Relaxed point defects in LaCrO3 (Pnma)

Each is one defect in a periodic cell, named by the atoms that it adds and removes. Nearby atoms may have rearranged, and its site needn't be the most stable one. Unless it was free, the lattice is the bulk crystal's, which may come from another functional.

One La vacancy (Cr16La15O48, net moment 0.2 μB), relaxed in r2SCAN:
79
Lattice="-10.9754 0 0 5.4877 -7.7639 5.511 0 15.5279 0" pbc="T T T"
Cr -8.231 0.007 0.017
Cr -2.745 0.02 0.002
Cr -8.221 3.874 0.013
La -0.097 5.821 0.018
Cr -2.775 7.776 0.006
La -5.589 13.469 0.022
La -0.092 13.581 0.019
La -5.571 5.927 0.051
O -8.388 9.703 0.279
O -2.614 9.7 0.289
O -8.268 1.938 0.419
O -2.754 1.94 0.405
O -4.238 -0.283 1.25
O -4.248 4.147 1.248
O 1.233 -0.259 1.3
O 1.245 4.14 1.262
O -9.711 7.509 1.259
O -4.153 7.488 1.348
O 1.254 11.898 1.265
O -4.192 11.925 1.366
O -6.968 -0.318 1.482
O -1.434 -0.264 1.48
O -1.466 4.148 1.468
O -6.978 4.184 1.495
O -6.984 7.506 1.501
O -1.475 7.481 1.471
O -6.989 11.906 1.512
O -1.489 11.922 1.494
O -5.586 1.935 2.41
O -0.015 1.935 2.399
O -0.071 9.703 2.374
O -5.521 9.76 2.549
La 2.645 -1.953 2.748
La -2.812 -1.921 2.748
Cr -5.5 -0.018 2.732
Cr -5.503 3.89 2.738
Cr -5.479 7.793 2.739
La -8.103 9.702 2.669
La -2.706 9.693 2.696
Cr -5.466 11.581 2.723
Cr 0.004 0.006 2.818
Cr 0.004 3.883 2.788
La -2.811 5.801 2.754
La 2.638 5.829 2.753
Cr -0.003 7.781 2.754
Cr -0.005 11.626 2.761
La -2.564 1.962 2.872
La 2.746 1.957 2.863
O -5.44 -1.992 3.093
O 0.043 -1.958 3.124
O -5.443 5.842 3.096
O 0.043 5.846 3.099
O -3.994 -4.167 4.027
O 1.51 -4.199 3.998
O 1.489 0.135 3.953
O -4.019 0.24 3.998
O -4.031 3.634 4.007
O 1.538 3.767 3.958
O 1.499 8.075 4.006
O -1.312 0.136 4.124
O -1.349 3.773 4.147
O -4.019 8.047 4.052
O -6.724 -4.095 4.233
O -6.766 0.2 4.22
O 4.227 3.671 4.244
O -1.277 8.036 4.239
O 4.222 8.027 4.24
O -1.256 -4.17 4.256
O -2.721 -1.948 5.171
O 2.752 -1.949 5.176
O -2.75 5.832 5.186
O 2.771 5.84 5.19
La -5.394 -5.818 5.482
La 0.093 -5.831 5.493
Cr 2.736 -3.893 5.51
Cr -2.738 0.009 5.497
La -5.437 1.932 5.456
Cr -2.742 3.87 5.496
Cr 2.718 3.871 5.51
